Relaxed structures: Fr2RbSb

Films of Fr2RbSb with (0001) faces were cut to different thicknesses. Each has the bulk's composition, and bare surfaces. Indices refer to the conventional cell of the ordered crystal (P63/mmc). The in-plane lattice was held at the bulk's, and all atoms relaxed.

Fr2RbSb (P63/mmc), relaxed in r2SCAN+D3(BJ):
{"group": "P6_3/mmc", "cell": {"a": 6.412, "c": 12.147}, "sites": [["Fr", "4f", "1/3", "2/3", 0.5839], ["Rb", "2b", 0, 0, 0.25], ["Sb", "2c", "1/3", "2/3", 0.25]]}

The (0001) surface of Fr2RbSb (P63/mmc), 6.0 Å film, relaxed in HSE06:
4
Lattice="6.4866 0 0 -3.2433 5.6175 0 0 0 16.9951" pbc="T T F"
Fr 3.243 1.873 6.387
Rb 0 0 8.498
Sb 0 3.745 8.498
Fr 3.243 1.873 10.608

The (0001) surface of Fr2RbSb (P63/mmc), 6.0 Å film, relaxed in PBEsol:
4
Lattice="6.3588 0 0 -3.1794 5.5068 0 0 0 16.9951" pbc="T T F"
Fr 3.179 1.836 6.42
Rb 0 0 8.498
Sb 0 3.671 8.498
Fr 3.179 1.836 10.575

The (0001) surface of Fr2RbSb (P63/mmc), 6.0 Å film, relaxed in r2SCAN:
4
Lattice="6.4719 0 0 -3.2359 5.6048 0 0 0 16.9951" pbc="T T F"
Fr 3.236 1.868 6.393
Rb 0 0 8.498
Sb 0 3.737 8.498
Fr 3.236 1.868 10.602

The (0001) surface of Fr2RbSb (P63/mmc), 6.0 Å film, relaxed in r2SCAN+D3(BJ):
4
Lattice="6.4124 0 0 -3.2062 5.5533 0 0 0 16.9951" pbc="T T F"
Fr 3.206 1.851 6.39
Rb 0 0 8.498
Sb 0 3.702 8.498
Fr 3.206 1.851 10.605

The (0001) surface of Fr2RbSb (P63/mmc), 12.0 Å film, relaxed in HSE06:
8
Lattice="6.4866 0 0 -3.2433 5.6175 0 0 0 22.9898" pbc="T T F"
Fr 3.243 1.873 6.336
Rb 0 0 8.411
Sb 0 3.745 8.413
Fr 3.243 1.873 10.47
Fr 0 3.745 12.52
Rb 0 0 14.579
Sb 3.243 1.873 14.576
Fr 0 3.745 16.653

The (0001) surface of Fr2RbSb (P63/mmc), 12.0 Å film, relaxed in PBEsol:
8
Lattice="6.3588 0 0 -3.1794 5.5068 0 0 0 22.9898" pbc="T T F"
Fr 3.179 1.836 6.447
Rb 0 0 8.496
Sb 0 3.671 8.485
Fr 3.179 1.836 10.505
Fr 0 3.671 12.485
Rb 0 0 14.494
Sb 3.179 1.836 14.504
Fr 0 3.671 16.543

The (0001) surface of Fr2RbSb (P63/mmc), 12.0 Å film, relaxed in r2SCAN:
8
Lattice="6.4719 0 0 -3.2359 5.6048 0 0 0 22.9898" pbc="T T F"
Fr 3.236 1.868 6.344
Rb 0 0 8.418
Sb 0 3.737 8.415
Fr 3.236 1.868 10.471
Fr 0 3.737 12.519
Rb 0 0 14.572
Sb 3.236 1.868 14.575
Fr 0 3.737 16.645

The (0001) surface of Fr2RbSb (P63/mmc), 12.0 Å film, relaxed in r2SCAN+D3(BJ):
8
Lattice="6.4124 0 0 -3.2062 5.5533 0 0 0 22.9898" pbc="T T F"
Fr 3.206 1.851 6.364
Rb 0 0 8.442
Sb 0 3.702 8.435
Fr 3.206 1.851 10.48
Fr 0 3.702 12.51
Rb 0 0 14.548
Sb 3.206 1.851 14.555
Fr 0 3.702 16.626

The (0001) surface of Fr2RbSb (P63/mmc), 18.0 Å film, relaxed in HSE06:
12
Lattice="6.4866 0 0 -3.2433 5.6175 0 0 0 28.9845" pbc="T T F"
Fr 3.243 1.873 6.264
Rb 0 0 8.338
Sb 0 3.745 8.348
Fr 3.243 1.873 10.4
Fr 0 3.745 12.452
Rb 0 0 14.492
Sb 3.243 1.873 14.492
Fr 0 3.745 16.532
Fr 3.243 1.873 18.585
Rb 0 0 20.646
Sb 0 3.745 20.636
Fr 3.243 1.873 22.721

The (0001) surface of Fr2RbSb (P63/mmc), 18.0 Å film, relaxed in PBEsol:
12
Lattice="6.3588 0 0 -3.1794 5.5068 0 0 0 28.9845" pbc="T T F"
Fr 3.179 1.836 6.446
Rb 0 0 8.497
Sb 0 3.671 8.494
Fr 3.179 1.836 10.503
Fr 0 3.671 12.494
Rb 0 0 14.492
Sb 3.179 1.836 14.492
Fr 0 3.671 16.491
Fr 3.179 1.836 18.481
Rb 0 0 20.488
Sb 0 3.671 20.49
Fr 3.179 1.836 22.538

The (0001) surface of Fr2RbSb (P63/mmc), 18.0 Å film, relaxed in r2SCAN:
12
Lattice="6.4719 0 0 -3.2359 5.6048 0 0 0 28.9845" pbc="T T F"
Fr 3.236 1.868 6.273
Rb 0 0 8.346
Sb 0 3.737 8.348
Fr 3.236 1.868 10.395
Fr 0 3.737 12.452
Rb 0 0 14.492
Sb 3.236 1.868 14.492
Fr 0 3.737 16.533
Fr 3.236 1.868 18.589
Rb 0 0 20.639
Sb 0 3.737 20.636
Fr 3.236 1.868 22.712

The (0001) surface of Fr2RbSb (P63/mmc), 18.0 Å film, relaxed in r2SCAN+D3(BJ):
12
Lattice="6.4124 0 0 -3.2062 5.5533 0 0 0 28.9845" pbc="T T F"
Fr 3.206 1.851 6.321
Rb 0 0 8.407
Sb 0 3.702 8.398
Fr 3.206 1.851 10.431
Fr 0 3.702 12.469
Rb 0 0 14.492
Sb 3.206 1.851 14.492
Fr 0 3.702 16.516
Fr 3.206 1.851 18.553
Rb 0 0 20.578
Sb 0 3.702 20.587
Fr 3.206 1.851 22.663
